Relaxed crystal structures

GeO (P212121), relaxed in r2SCAN:
{"group": "P2_12_12_1", "cell": {"a": 4.622, "b": 5.033, "c": 10.605}, "sites": [["Ge", "4a", 0.1152, 0.0017, 0.4859], ["Ge", "4a", 0.2163, 0.7164, 0.7533], ["O", "4a", 0.013, 0.5307, 0.1889], ["O", "4a", 0.2127, 0.6589, 0.9364]]}
